Relaxed structures: Im-3m Nb(110) on C2/c Ta2O5(110)

10 cells of Nb(110) on 2 of Ta2O5(110), with [1-1-1] along [001]; the film is strained by +0.0% and −4.4% in the plane and +3.5% along its normal. The learned potential PET-MAD placed the film on the substrate, for up to three pairs of terminations. DFT then relaxed up to 6 Å on each side of the interface, with the rest of the substrate held and the rest of the film rigid, and the same atoms of each slab alone.

The interface (Nb50O80Ta32), relaxed in r2SCAN+rVV10:
162
Lattice="5.5109 0 0 2.3409 13.3096 0 0 0 43.2" pbc="T T F"
O 6.576 6.513 7.412
O 4.991 13.168 7.412
O 2.091 3.45 7.546
O 6.016 10.105 7.546
Ta 2.144 1.623 8.059
Ta 6.07 8.278 8.059
O 5.141 3.926 8.466
O 3.556 10.581 8.466
O 0.434 1.407 8.566
O 4.36 8.062 8.566
Ta 1.289 5.003 8.655
Ta 5.215 11.658 8.655
O 3.337 1.763 9.423
O 1.752 8.418 9.423
O 2.851 5.627 9.503
O 6.777 12.282 9.503
Ta 4.984 2.69 9.888
Ta 3.399 9.345 9.888
O 5.647 5.959 9.979
O 4.062 12.613 9.979
O 1.294 3.523 10.315
O 5.22 10.177 10.315
O 4.011 3.858 11.049
Ta 4.089 6.007 11.023
O 2.426 10.512 11.049
Ta 2.504 12.662 11.023
O 5.396 1.186 11.126
O 3.811 7.841 11.126
O 2.562 1.565 12.046
O 6.488 8.22 12.046
Ta 2.196 3.437 12.093
O 2.304 5.546 12.145
Ta 6.122 10.092 12.093
O 6.23 12.2 12.145
O 5.046 5.787 12.825
O 3.461 12.442 12.825
O 0.659 3.413 13.085
O 4.585 10.068 13.085
Ta 2.908 0.199 13.31
Ta 1.323 6.854 13.31
O 3.414 3.611 13.594
O 1.829 10.266 13.594
O 4.437 0.906 14.063
O 2.852 7.561 14.063
Ta 4.943 4.319 14.346
Ta 3.358 10.973 14.346
O 1.682 1.105 14.572
O 5.608 7.76 14.572
O 1.221 5.385 14.832
O 5.146 12.04 14.832
O 3.976 5.638 15.48
O 2.391 12.293 15.48
Ta 5.664 1.094 15.604
Ta 4.079 7.749 15.604
O 5.304 2.971 15.653
O 3.719 9.626 15.653
O 2.548 3.305 16.51
O 6.474 9.96 16.51
Ta 2.188 5.182 16.559
Ta 6.114 11.837 16.559
O 3.876 0.638 16.684
O 2.291 7.293 16.684
O 1.12 0.891 17.332
O 5.046 7.546 17.332
O 6.17 5.171 17.592
O 4.585 11.826 17.592
Ta 2.908 1.957 17.817
Ta 6.834 8.612 17.817
O 3.414 5.37 18.101
O 7.34 12.024 18.101
O 4.437 2.665 18.57
O 2.852 9.319 18.57
Ta 4.943 6.077 18.853
Ta 3.358 12.732 18.853
O 1.682 2.863 19.079
O 5.608 9.518 19.079
O 2.806 0.489 19.339
O 6.731 7.144 19.339
O 5.581 0.746 19.995
O 3.972 7.387 20.012
Ta 5.652 2.874 20.086
O 5.289 4.734 20.139
Ta 4.066 9.509 20.1
O 3.726 11.385 20.157
Ta 3.844 0.226 21.051
O 2.399 5.054 21.126
Ta 2.187 6.912 21.088
O 6.485 11.674 21.142
O 3.889 2.413 21.2
O 2.273 9.075 21.185
O 1.092 2.743 21.849
O 5.005 9.358 21.886
O 2.281 0.268 22.052
O 6.147 6.94 22.127
Ta 2.956 3.648 22.388
Ta 6.849 10.262 22.442
O 4.986 0.503 22.622
O 3.33 7.223 22.639
O 4.509 4.585 22.713
O 2.971 10.883 23.126
Ta 1.082 1.214 23.269
Ta 4.931 7.876 23.328
O 2.718 2.377 23.849
O 5.928 11.455 23.787
O 2.125 4.883 24
O 6.561 8.998 24.009
Ta 5.797 4.477 24.109
Ta 4.137 11.906 24.213
O 5.524 2.546 24.467
O 5.284 6.395 24.611
O 4.137 8.742 24.953
O 1.474 0.452 25.073
Nb 6.721 10.571 25.918
Nb 4.037 2.564 26.146
Nb 2.277 5.141 26.234
Nb 5.869 7.894 26.189
Nb 1.226 2.497 26.308
Nb 3.043 7.737 26.437
Nb 4.082 10.389 26.417
Nb 4.948 5.246 26.492
Nb 2.379 13.069 26.582
Nb 5.213 13.186 26.64
Nb 3.09 3.817 28.706
Nb 5.86 3.818 28.734
Nb 1.3 6.478 28.724
Nb 2.223 9.1 28.685
Nb 4.993 9.086 28.715
Nb 2.041 1.165 28.791
Nb 4.793 1.195 28.752
Nb 4.025 6.459 28.774
Nb 6.048 11.73 28.786
Nb 3.283 11.78 28.796
Nb 1.14 2.464 31.163
Nb 3.895 2.464 31.163
Nb 2.159 5.126 31.163
Nb 4.915 5.126 31.163
Nb 3.178 7.788 31.163
Nb 5.934 7.788 31.163
Nb 4.198 10.45 31.163
Nb 6.953 10.45 31.163
Nb 2.462 13.111 31.163
Nb 5.217 13.111 31.163
Nb 2.007 1.135 33.57
Nb 4.762 1.135 33.57
Nb 3.026 3.797 33.57
Nb 5.782 3.797 33.57
Nb 1.29 6.458 33.57
Nb 4.045 6.458 33.57
Nb 2.309 9.12 33.57
Nb 5.065 9.12 33.57
Nb 3.329 11.782 33.57
Nb 6.084 11.782 33.57
Nb 1.137 2.465 35.865
Nb 3.893 2.465 35.865
Nb 2.157 5.127 35.865
Nb 4.912 5.127 35.865
Nb 3.176 7.789 35.865
Nb 5.931 7.789 35.865
Nb 4.195 10.451 35.865
Nb 6.951 10.451 35.865
Nb 2.459 13.113 35.865
Nb 5.215 13.113 35.865

The strained slab of Im-3m Nb(110) alone (Nb50), relaxed in r2SCAN+rVV10:
50
Lattice="5.5109 0 0 2.3409 13.3096 0 0 0 22.4" pbc="T T F"
Nb 1.103 2.533 6.465
Nb 3.858 2.533 6.465
Nb 2.122 5.194 6.465
Nb 4.878 5.194 6.465
Nb 3.142 7.856 6.465
Nb 5.897 7.856 6.465
Nb 4.161 10.518 6.465
Nb 6.916 10.518 6.465
Nb 2.425 13.18 6.465
Nb 5.18 13.18 6.465
Nb 1.971 1.2 8.79
Nb 4.727 1.2 8.79
Nb 2.99 3.862 8.79
Nb 5.746 3.862 8.79
Nb 1.254 6.524 8.79
Nb 4.01 6.524 8.79
Nb 2.274 9.186 8.79
Nb 5.029 9.186 8.79
Nb 3.293 11.848 8.79
Nb 6.048 11.848 8.79
Nb 1.104 2.531 11.197
Nb 3.86 2.531 11.197
Nb 2.123 5.193 11.197
Nb 4.879 5.193 11.197
Nb 3.143 7.855 11.197
Nb 5.898 7.855 11.197
Nb 4.162 10.517 11.197
Nb 6.917 10.517 11.197
Nb 2.426 13.179 11.197
Nb 5.181 13.179 11.197
Nb 1.971 1.202 13.605
Nb 4.726 1.202 13.605
Nb 2.99 3.864 13.605
Nb 5.746 3.864 13.605
Nb 1.254 6.526 13.605
Nb 4.01 6.526 13.605
Nb 2.273 9.188 13.605
Nb 5.029 9.188 13.605
Nb 3.293 11.85 13.605
Nb 6.048 11.85 13.605
Nb 1.101 2.532 15.899
Nb 3.857 2.532 15.899
Nb 2.121 5.194 15.899
Nb 4.876 5.194 15.899
Nb 3.14 7.856 15.899
Nb 5.896 7.856 15.899
Nb 4.159 10.518 15.899
Nb 6.915 10.518 15.899
Nb 2.423 13.18 15.899
Nb 5.179 13.18 15.899
